Relaxed structures: amorphous La2Sn2O7 on GaN

The learned potential PET-MAD made the insulator by melting and quenching. DFT then relaxed each cell, the stacks only partly.

A periodic stack with two interfaces, and hydrogen caps where the channel is cut (Ga120H18La20N120O79Sn20), relaxed in r2SCAN:
377
Lattice="9.5674 5.5237 0 -9.5674 5.5237 0 0 0 47.7071" pbc="T T T"
Ga -4.739 2.803 -0.002
Ga 0.047 5.442 0.049
Ga 3.255 5.534 0.022
Ga -4.824 8.256 0.037
Ga -1.582 2.77 0.117
Ga 6.406 5.58 0.19
N 0.034 1.836 0.631
N -4.719 4.645 0.623
N -6.384 7.32 0.635
N -0.061 7.341 0.584
N 3.19 7.388 0.596
N 1.614 10.112 0.573
N -3.188 1.878 0.732
N -1.563 4.601 0.694
N 1.675 4.573 0.65
N 4.816 4.592 0.665
N 8.018 4.632 0.668
N -3.204 7.402 0.659
Ga -7.968 4.604 2.546
Ga 0.011 1.837 2.583
Ga -3.194 1.855 2.644
Ga -4.776 4.615 2.565
Ga -1.595 4.607 2.615
Ga 1.607 4.593 2.593
Ga 4.782 4.597 2.614
Ga -6.383 7.354 2.578
Ga -3.191 7.368 2.596
Ga -0.01 7.364 2.564
Ga 3.187 7.373 2.565
Ga -1.577 10.128 2.607
N 0 0 3.237
N -4.784 2.762 3.237
N -1.595 2.762 3.237
N 1.595 2.762 3.237
N 4.784 2.762 3.237
N -6.378 5.524 3.237
N -3.189 5.524 3.237
N 0 5.524 3.237
N 3.189 5.524 3.237
N 6.378 5.524 3.237
N -1.595 8.286 3.237
N 1.595 8.286 3.237
Ga 0 0 5.194
Ga -4.784 2.762 5.194
Ga -1.595 2.762 5.194
Ga 1.595 2.762 5.194
Ga 4.784 2.762 5.194
Ga -6.378 5.524 5.194
Ga -3.189 5.524 5.194
Ga 0 5.524 5.194
Ga 3.189 5.524 5.194
Ga 6.378 5.524 5.194
Ga -1.595 8.286 5.194
Ga 1.595 8.286 5.194
N -3.189 1.841 5.835
N 0 1.841 5.835
N 3.189 1.841 5.835
N -7.973 4.603 5.835
N -4.784 4.603 5.835
N -1.595 4.603 5.835
N 1.595 4.603 5.835
N 4.784 4.603 5.835
N 7.973 4.603 5.835
N -3.189 7.365 5.835
N 0 7.365 5.835
N 3.189 7.365 5.835
Ga -3.189 1.841 7.792
Ga 0 1.841 7.792
Ga 3.189 1.841 7.792
Ga -7.973 4.603 7.792
Ga -4.784 4.603 7.792
Ga -1.595 4.603 7.792
Ga 1.595 4.603 7.792
Ga 4.784 4.603 7.792
Ga 7.973 4.603 7.792
Ga -3.189 7.365 7.792
Ga 0 7.365 7.792
Ga 3.189 7.365 7.792
N 0 0 8.432
N -4.784 2.762 8.432
N -1.595 2.762 8.432
N 1.595 2.762 8.432
N 4.784 2.762 8.432
N -6.378 5.524 8.432
N -3.189 5.524 8.432
N 0 5.524 8.432
N 3.189 5.524 8.432
N 6.378 5.524 8.432
N -1.595 8.286 8.432
N 1.595 8.286 8.432
Ga 0 0 10.389
Ga -4.784 2.762 10.389
Ga -1.595 2.762 10.389
Ga 1.595 2.762 10.389
Ga 4.784 2.762 10.389
Ga -6.378 5.524 10.389
Ga -3.189 5.524 10.389
Ga 0 5.524 10.389
Ga 3.189 5.524 10.389
Ga 6.378 5.524 10.389
Ga -1.595 8.286 10.389
Ga 1.595 8.286 10.389
N -3.189 1.841 11.029
N 0 1.841 11.029
N 3.189 1.841 11.029
N -7.973 4.603 11.029
N -4.784 4.603 11.029
N -1.595 4.603 11.029
N 1.595 4.603 11.029
N 4.784 4.603 11.029
N 7.973 4.603 11.029
N -3.189 7.365 11.029
N 0 7.365 11.029
N 3.189 7.365 11.029
H -3.189 1.841 12.049
H 0 1.841 12.049
H 3.189 1.841 12.049
H -7.973 4.603 12.049
H -1.595 4.603 12.049
H 4.784 4.603 12.049
H -3.189 7.365 12.049
H 0 7.365 12.049
H 3.189 7.365 12.049
H -3.189 1.841 16.009
H 0 1.841 16.009
H 3.189 1.841 16.009
H -7.973 4.603 16.009
H -1.595 4.603 16.009
H 4.784 4.603 16.009
H -3.189 7.365 16.009
H 0 7.365 16.009
H 3.189 7.365 16.009
N -3.189 1.841 17.029
N 0 1.841 17.029
N 3.189 1.841 17.029
N -7.973 4.603 17.029
N -4.784 4.603 17.029
N -1.595 4.603 17.029
N 1.595 4.603 17.029
N 4.784 4.603 17.029
N 7.973 4.603 17.029
N -3.189 7.365 17.029
N 0 7.365 17.029
N 3.189 7.365 17.029
Ga 0 0 17.669
Ga -4.784 2.762 17.669
Ga -1.595 2.762 17.669
Ga 1.595 2.762 17.669
Ga 4.784 2.762 17.669
Ga -6.378 5.524 17.669
Ga -3.189 5.524 17.669
Ga 0 5.524 17.669
Ga 3.189 5.524 17.669
Ga 6.378 5.524 17.669
Ga -1.595 8.286 17.669
Ga 1.595 8.286 17.669
N 0 0 19.626
N -4.784 2.762 19.626
N -1.595 2.762 19.626
N 1.595 2.762 19.626
N 4.784 2.762 19.626
N -6.378 5.524 19.626
N -3.189 5.524 19.626
N 0 5.524 19.626
N 3.189 5.524 19.626
N 6.378 5.524 19.626
N -1.595 8.286 19.626
N 1.595 8.286 19.626
Ga -3.189 1.841 20.266
Ga 0 1.841 20.266
Ga 3.189 1.841 20.266
Ga -7.973 4.603 20.266
Ga -4.784 4.603 20.266
Ga -1.595 4.603 20.266
Ga 1.595 4.603 20.266
Ga 4.784 4.603 20.266
Ga 7.973 4.603 20.266
Ga -3.189 7.365 20.266
Ga 0 7.365 20.266
Ga 3.189 7.365 20.266
N -3.189 1.841 22.223
N 0 1.841 22.223
N 3.189 1.841 22.223
N -7.973 4.603 22.223
N -4.784 4.603 22.223
N -1.595 4.603 22.223
N 1.595 4.603 22.223
N 4.784 4.603 22.223
N 7.973 4.603 22.223
N -3.189 7.365 22.223
N 0 7.365 22.223
N 3.189 7.365 22.223
Ga 0 0 22.863
Ga -4.784 2.762 22.863
Ga -1.595 2.762 22.863
Ga 1.595 2.762 22.863
Ga 4.784 2.762 22.863
Ga -6.378 5.524 22.863
Ga -3.189 5.524 22.863
Ga 0 5.524 22.863
Ga 3.189 5.524 22.863
Ga 6.378 5.524 22.863
Ga -1.595 8.286 22.863
Ga 1.595 8.286 22.863
N 0 0 24.82
N -4.784 2.762 24.82
N -1.595 2.762 24.82
N 1.595 2.762 24.82
N 4.784 2.762 24.82
N -6.378 5.524 24.82
N -3.189 5.524 24.82
N 0 5.524 24.82
N 3.189 5.524 24.82
N 6.378 5.524 24.82
N -1.595 8.286 24.82
N 1.595 8.286 24.82
Ga -0.022 1.839 25.418
Ga 1.601 4.626 25.432
Ga -4.792 4.599 25.485
Ga -1.597 4.603 25.467
Ga 4.781 4.604 25.472
Ga 7.965 4.601 25.46
Ga -6.357 7.35 25.461
Ga -3.192 7.37 25.461
Ga 0 7.37 25.476
Ga 3.185 7.368 25.49
Ga 6.378 7.364 25.476
Ga 1.592 10.119 25.473
N -3.178 1.835 27.409
N -0.029 1.874 27.375
N -4.824 4.609 27.438
N -1.608 4.616 27.424
N 1.612 4.615 27.403
N 4.758 4.597 27.408
N 7.955 4.602 27.387
N -0.013 7.349 27.423
N -3.231 7.372 27.394
N 3.161 7.363 27.44
N 1.552 10.111 27.413
N -6.384 7.344 27.475
Ga 1.579 2.766 27.746
Ga -3.226 5.538 27.983
Ga 0.009 5.518 28.035
Ga 6.363 5.512 28.047
Ga 9.524 5.545 27.99
Ga -1.622 2.773 28.091
Ga 4.785 2.784 28.099
Ga -6.44 5.476 28.139
Ga 3.209 5.538 28.111
Ga -1.622 8.287 28.062
Ga 1.566 8.271 28.093
Ga 4.785 8.259 28.102
O -0.049 0.281 29.797
O -1.695 8.248 29.843
O -4.703 2.721 29.875
O -1.515 2.899 29.93
O 0.184 5.258 29.881
O 3.176 5.442 29.949
O 6.26 5.432 29.859
O -3.149 5.597 29.883
O 4.848 2.838 29.966
O -6.672 5.316 29.958
O 1.413 8.284 29.97
Sn -1.519 4.741 30.776
Sn 1.155 10.103 30.814
Sn 4.717 4.689 31.031
Sn -3.078 7.509 31.024
La -4.858 4.201 31.407
La 7.616 6.338 31.533
La 1.505 6.458 31.585
O -1.303 6.467 31.891
O 6.247 3.644 32.171
O -0.31 10.149 32.157
O -2.386 3.799 32.32
O -7.098 4.189 32.318
O 5.307 6.175 32.309
O -4.191 6.409 32.311
O 3.217 4.307 32.53
O -0.476 2.305 33.57
O 1.086 7.461 33.559
La -1.105 8.464 33.666
La 1.933 2.985 33.952
O -4.881 4.234 33.973
Sn -1.506 4.175 34.087
Sn -7.051 4.701 34.198
La 5.07 4.809 34.238
O 0.373 4.763 34.28
O 7.399 5.255 34.288
Sn -4.222 6.283 34.339
O -6.252 6.548 34.363
O -2.276 5.893 34.703
O -8.815 5.451 34.847
Sn -1.045 1.11 35.037
O -3.654 8.104 34.983
O -2.461 2.956 35.416
O 4.886 6.751 35.649
Sn -4.611 3.21 35.735
O 2.853 4.177 35.665
O 2.774 8.969 35.717
La 1.332 6.545 35.763
O -0.459 8.165 35.928
O -4.397 5.174 36.416
O -0.701 1.282 36.911
La 0.701 10.012 37.047
La -2.591 7.63 37.12
O 5.037 3.631 37.566
O -0.215 5.662 37.565
O -1.916 9.875 37.639
Sn 3.079 3.773 37.677
La 5.724 5.887 37.769
O 1.388 2.767 37.882
O -4.84 2.963 37.87
O 3.077 5.78 37.969
O 1.569 7.985 38.088
O -6.71 5.993 38.201
La -0.84 3.263 38.35
Sn -5.024 5.002 38.384
O -3.557 6.135 39.007
Sn 0.296 6.706 39.195
O 7.38 6.653 39.247
Sn 3.26 7.479 39.165
O -9.036 5.23 39.274
Sn 8.131 4.746 39.525
O -1.073 8.135 39.591
Sn 1.789 1.502 39.663
O 3.086 3.2 39.8
O -6 3.861 40.043
O 4.665 6.444 40.164
O 0.112 2.502 40.318
O -0.546 5.237 40.294
O 1.796 7.041 40.534
O 6.329 4.212 40.647
O -3.206 3.868 40.878
La -2.503 6.194 41.234
La 3.991 4.441 41.398
O -7.292 6.164 41.38
La 1.22 9.539 41.357
La -2.678 1.653 41.483
O 8.639 5.153 41.484
Sn -5.028 3.998 41.849
La 0.235 3.957 42.202
Sn -2.232 9.413 42.362
O -0.951 7.986 42.551
O -4.382 5.624 42.791
O -6.75 3.908 42.922
O 5.142 7.948 42.948
O -1.438 5.215 43.106
O 5.581 3.238 43.216
O 2.533 3.489 43.175
O -1.249 2.282 43.346
O 1.502 5.914 43.61
O 6.999 5.342 43.684
La -6.216 6.779 44.112
La -3.033 4.072 44.558
La 3.182 7.712 44.6
La -0.599 6.902 44.721
Sn -1.464 1.058 44.952
Sn 1.952 4.473 44.956
Sn 6.007 3.99 45.114
O -0.011 0.086 45.771
O 1.807 2.682 45.79
O -6.187 5.473 45.787
O 3.421 5.483 45.84
O 1.309 8.047 45.826
O -1.92 8.615 45.824
O 4.651 2.807 45.865
O -4.664 2.882 45.886
O 0.284 5.112 45.947
O -2.613 5.782 45.922
O -1.702 2.715 45.994
O 6.429 5.715 46.038
Ga -9.529 5.527 47.631
Ga -6.33 5.49 47.601
Ga 1.541 8.269 47.634
Ga 1.624 2.724 47.655
Ga -3.108 5.58 47.685
Ga -1.654 8.344 47.7

A periodic stack with two interfaces, and hydrogen caps where the channel is cut (Ga120H18La20N120O79Sn20), relaxed in r2SCAN:
377
Lattice="9.5674 5.5237 0 -9.5674 5.5237 0 0 0 47.5575" pbc="T T T"
Ga -1.609 2.747 0.016
Ga 9.514 5.528 0.007
Ga -4.781 8.182 0.006
Ga -6.411 5.45 0.115
Ga -0.007 5.479 0.389
N 0.003 1.835 0.62
N 1.592 4.516 0.62
N 4.803 4.543 0.588
N 7.948 4.615 0.645
N 3.209 7.333 0.582
N -0.023 7.35 0.608
N -4.753 4.628 0.665
N -1.606 4.569 0.704
N -6.365 7.298 0.705
N -3.161 7.354 0.683
N 6.371 7.352 0.657
N 1.523 10.085 0.668
Ga 0.002 1.841 2.576
Ga -4.776 4.608 2.599
Ga -1.62 4.587 2.649
Ga 1.617 4.577 2.615
Ga 4.798 4.593 2.555
Ga 7.965 4.609 2.579
Ga -6.372 7.36 2.616
Ga -3.186 7.365 2.596
Ga -0.008 7.391 2.611
Ga 3.198 7.362 2.559
Ga 6.374 7.357 2.586
Ga 1.579 10.126 2.608
N 0 0 3.237
N -4.784 2.762 3.237
N -1.595 2.762 3.237
N 1.595 2.762 3.237
N 4.784 2.762 3.237
N -6.378 5.524 3.237
N -3.189 5.524 3.237
N 0 5.524 3.237
N 3.189 5.524 3.237
N 6.378 5.524 3.237
N -1.595 8.286 3.237
N 1.595 8.286 3.237
Ga 0 0 5.194
Ga -4.784 2.762 5.194
Ga -1.595 2.762 5.194
Ga 1.595 2.762 5.194
Ga 4.784 2.762 5.194
Ga -6.378 5.524 5.194
Ga -3.189 5.524 5.194
Ga 0 5.524 5.194
Ga 3.189 5.524 5.194
Ga 6.378 5.524 5.194
Ga -1.595 8.286 5.194
Ga 1.595 8.286 5.194
N -3.189 1.841 5.834
N 0 1.841 5.834
N 3.189 1.841 5.834
N -7.973 4.603 5.834
N -4.784 4.603 5.834
N -1.595 4.603 5.834
N 1.595 4.603 5.834
N 4.784 4.603 5.834
N 7.973 4.603 5.834
N -3.189 7.365 5.834
N 0 7.365 5.834
N 3.189 7.365 5.834
Ga -3.189 1.841 7.791
Ga 0 1.841 7.791
Ga 3.189 1.841 7.791
Ga -7.973 4.603 7.791
Ga -4.784 4.603 7.791
Ga -1.595 4.603 7.791
Ga 1.595 4.603 7.791
Ga 4.784 4.603 7.791
Ga 7.973 4.603 7.791
Ga -3.189 7.365 7.791
Ga 0 7.365 7.791
Ga 3.189 7.365 7.791
N 0 0 8.432
N -4.784 2.762 8.432
N -1.595 2.762 8.432
N 1.595 2.762 8.432
N 4.784 2.762 8.432
N -6.378 5.524 8.432
N -3.189 5.524 8.432
N 0 5.524 8.432
N 3.189 5.524 8.432
N 6.378 5.524 8.432
N -1.595 8.286 8.432
N 1.595 8.286 8.432
Ga 0 0 10.389
Ga -4.784 2.762 10.389
Ga -1.595 2.762 10.389
Ga 1.595 2.762 10.389
Ga 4.784 2.762 10.389
Ga -6.378 5.524 10.389
Ga -3.189 5.524 10.389
Ga 0 5.524 10.389
Ga 3.189 5.524 10.389
Ga 6.378 5.524 10.389
Ga -1.595 8.286 10.389
Ga 1.595 8.286 10.389
N -3.189 1.841 11.029
N 0 1.841 11.029
N 3.189 1.841 11.029
N -7.973 4.603 11.029
N -4.784 4.603 11.029
N -1.595 4.603 11.029
N 1.595 4.603 11.029
N 4.784 4.603 11.029
N 7.973 4.603 11.029
N -3.189 7.365 11.029
N 0 7.365 11.029
N 3.189 7.365 11.029
H -3.189 1.841 12.049
H 0 1.841 12.049
H 3.189 1.841 12.049
H -7.973 4.603 12.049
H -1.595 4.603 12.049
H 4.784 4.603 12.049
H -3.189 7.365 12.049
H 0 7.365 12.049
H 3.189 7.365 12.049
H -3.189 1.841 16.009
H 0 1.841 16.009
H 3.189 1.841 16.009
H -7.973 4.603 16.009
H -1.595 4.603 16.009
H 4.784 4.603 16.009
H -3.189 7.365 16.009
H 0 7.365 16.009
H 3.189 7.365 16.009
N -3.189 1.841 17.029
N 0 1.841 17.029
N 3.189 1.841 17.029
N -7.973 4.603 17.029
N -4.784 4.603 17.029
N -1.595 4.603 17.029
N 1.595 4.603 17.029
N 4.784 4.603 17.029
N 7.973 4.603 17.029
N -3.189 7.365 17.029
N 0 7.365 17.029
N 3.189 7.365 17.029
Ga 0 0 17.669
Ga -4.784 2.762 17.669
Ga -1.595 2.762 17.669
Ga 1.595 2.762 17.669
Ga 4.784 2.762 17.669
Ga -6.378 5.524 17.669
Ga -3.189 5.524 17.669
Ga 0 5.524 17.669
Ga 3.189 5.524 17.669
Ga 6.378 5.524 17.669
Ga -1.595 8.286 17.669
Ga 1.595 8.286 17.669
N 0 0 19.626
N -4.784 2.762 19.626
N -1.595 2.762 19.626
N 1.595 2.762 19.626
N 4.784 2.762 19.626
N -6.378 5.524 19.626
N -3.189 5.524 19.626
N 0 5.524 19.626
N 3.189 5.524 19.626
N 6.378 5.524 19.626
N -1.595 8.286 19.626
N 1.595 8.286 19.626
Ga -3.189 1.841 20.266
Ga 0 1.841 20.266
Ga 3.189 1.841 20.266
Ga -7.973 4.603 20.266
Ga -4.784 4.603 20.266
Ga -1.595 4.603 20.266
Ga 1.595 4.603 20.266
Ga 4.784 4.603 20.266
Ga 7.973 4.603 20.266
Ga -3.189 7.365 20.266
Ga 0 7.365 20.266
Ga 3.189 7.365 20.266
N -3.189 1.841 22.223
N 0 1.841 22.223
N 3.189 1.841 22.223
N -7.973 4.603 22.223
N -4.784 4.603 22.223
N -1.595 4.603 22.223
N 1.595 4.603 22.223
N 4.784 4.603 22.223
N 7.973 4.603 22.223
N -3.189 7.365 22.223
N 0 7.365 22.223
N 3.189 7.365 22.223
Ga 0 0 22.863
Ga -4.784 2.762 22.863
Ga -1.595 2.762 22.863
Ga 1.595 2.762 22.863
Ga 4.784 2.762 22.863
Ga -6.378 5.524 22.863
Ga -3.189 5.524 22.863
Ga 0 5.524 22.863
Ga 3.189 5.524 22.863
Ga 6.378 5.524 22.863
Ga -1.595 8.286 22.863
Ga 1.595 8.286 22.863
N 0 0 24.82
N -4.784 2.762 24.82
N -1.595 2.762 24.82
N 1.595 2.762 24.82
N 4.784 2.762 24.82
N -6.378 5.524 24.82
N -3.189 5.524 24.82
N 0 5.524 24.82
N 3.189 5.524 24.82
N 6.378 5.524 24.82
N -1.595 8.286 24.82
N 1.595 8.286 24.82
Ga -3.185 1.841 25.448
Ga -7.974 4.61 25.445
Ga 3.19 7.37 25.442
Ga 0.004 1.855 25.467
Ga -4.784 4.608 25.457
Ga -1.59 4.613 25.479
Ga 1.588 4.607 25.489
Ga 4.773 4.612 25.476
Ga 7.977 4.608 25.465
Ga -6.375 7.361 25.477
Ga -3.185 7.373 25.471
Ga -0.004 7.354 25.484
N -3.178 1.846 27.396
N 0.013 1.913 27.405
N -7.986 4.639 27.376
N -4.775 4.615 27.398
N -1.604 4.639 27.424
N 1.585 4.624 27.426
N 7.99 4.646 27.409
N 4.742 4.661 27.428
N -6.34 7.343 27.425
N -0.006 7.35 27.438
N -3.167 7.416 27.423
N 3.19 7.434 27.368
Ga 0.034 0.077 28.022
Ga -4.762 2.764 27.974
Ga -1.601 2.793 28.02
Ga 4.795 2.81 28.041
Ga -6.39 5.496 28.049
Ga 6.37 5.535 28.02
Ga -3.192 5.576 28.029
Ga 1.575 8.319 27.972
Ga 1.652 2.784 28.083
Ga 3.118 5.617 28.075
Ga -1.571 8.329 28.061
Ga 0 5.5 28.177
O 0.014 0.314 29.849
O 1.576 8.416 29.814
O 1.831 2.702 29.88
O -4.657 2.766 29.888
O -1.742 2.885 29.881
O 4.865 2.918 29.87
O -6.385 5.211 29.913
O 6.388 5.441 29.888
O -3.374 5.607 29.877
O 3.003 5.972 29.862
O -1.359 8.557 29.898
O -0.059 5.461 30.016
Sn 8.099 4.909 30.723
Sn 3.218 8.919 30.826
Sn -3.142 3.914 30.852
La 4.355 4.839 31.091
La -5.23 6.764 31.231
La 0.213 2.723 31.29
La 0.141 7.274 31.26
O -1.452 0.929 32.061
O -4.785 4.246 32.074
O 3.193 3.077 32.318
O -1.81 4.209 32.346
O -0.984 9.396 32.419
O 2.366 8.323 32.502
O -3.205 6.891 32.722
O 5.635 4.326 33.141
Sn -2.435 8.521 33.617
O 0.498 1.936 33.748
Sn 8.776 5.84 33.811
Sn -2.187 5.432 33.867
O -0.842 6.987 33.935
Sn 3.9 3.068 34.159
O -6.286 6.573 34.168
La -5.901 4.183 34.291
O 3.244 4.878 34.663
O -2.174 1.548 34.783
O -1.758 9.939 34.881
O -8.73 5.06 34.979
O -3.75 5.134 35.029
O -3.936 8.296 35.163
Sn 1.592 1.369 35.318
O -0.987 4.526 35.288
La 1.464 6.182 35.288
O 3.72 7.538 35.261
La 5.551 5.669 35.378
O 2.894 2.607 36.21
Sn -1.681 2.894 36.154
O 0.009 1.731 36.646
O -6.148 4.607 36.786
La -3.994 6.695 36.886
La -0.592 9.385 36.912
O -3.58 2.743 36.952
O -1.763 7.352 37.112
O 1.553 7.782 37.053
O 1.156 4.866 37.168
Sn 3.605 8.03 37.199
O 6.89 4.872 37.299
O 4.099 5.803 37.433
Sn 2.734 3.955 37.892
O -1.308 3.28 38.223
O 4.56 3.18 38.366
La -0.642 5.904 38.465
Sn 5.561 5.002 38.722
O 0.246 10.811 38.701
Sn -0.019 1.76 38.757
O -3.152 5.333 38.761
O 1.929 2.276 38.926
O -5.44 3.155 39.034
Sn -3.342 3.28 38.964
La -6.879 5.25 38.988
O 6.235 6.798 39.362
O 2.83 5.002 39.703
O -0.227 7.683 40.123
O -0.606 1.697 40.642
O 5.893 4.33 40.572
O -0.668 5.109 40.711
O -5.429 5.973 40.878
O 1.808 9.864 40.876
O -2.906 3.459 40.97
La 3.586 3.226 41.054
La 1.539 6.378 41.244
La -0.589 9.718 41.223
La -2.968 5.918 41.388
La 5.737 6.641 41.658
Sn -0.745 3.383 41.778
O 1.372 3.817 41.826
Sn -6.199 4.565 42.127
O 3.586 8.127 42.297
O 4.148 5.279 42.829
O -2.428 7.727 42.769
O 7.46 5.373 43.002
O -1.768 4.746 43.221
O 3.719 2.578 43.341
O 0.262 8.997 43.28
O -0.323 2.28 43.425
O -7.374 5.606 43.436
O 1.278 6.174 43.508
O -3.285 2.251 43.641
O -4.693 5.185 43.558
La 5.924 3.766 44.128
La 1.697 3.884 44.101
La -0.849 6.964 44.271
La 3.562 7.04 44.433
Sn -1.688 1.186 44.482
Sn -3.188 4.012 44.6
Sn -5.994 6.646 44.686
Sn 1.149 9.981 44.741
O 6.416 5.685 45.637
O 1.982 2.256 45.72
O -1.686 2.835 45.744
O -4.674 3.084 45.745
O 3.053 5.221 45.726
O 9.383 5.622 45.659
O 1.496 8.246 45.698
O -1.78 8.472 45.696
O -2.674 5.544 45.771
O -4.689 7.719 45.784
O -6.685 5.171 45.863
Ga 1.651 2.627 47.488
Ga -4.741 2.804 47.545
Ga 3.198 5.442 47.516
Ga 6.374 5.534 47.476
Ga -3.156 5.557 47.54
Ga -1.657 8.322 47.491
Ga 1.599 8.257 47.552
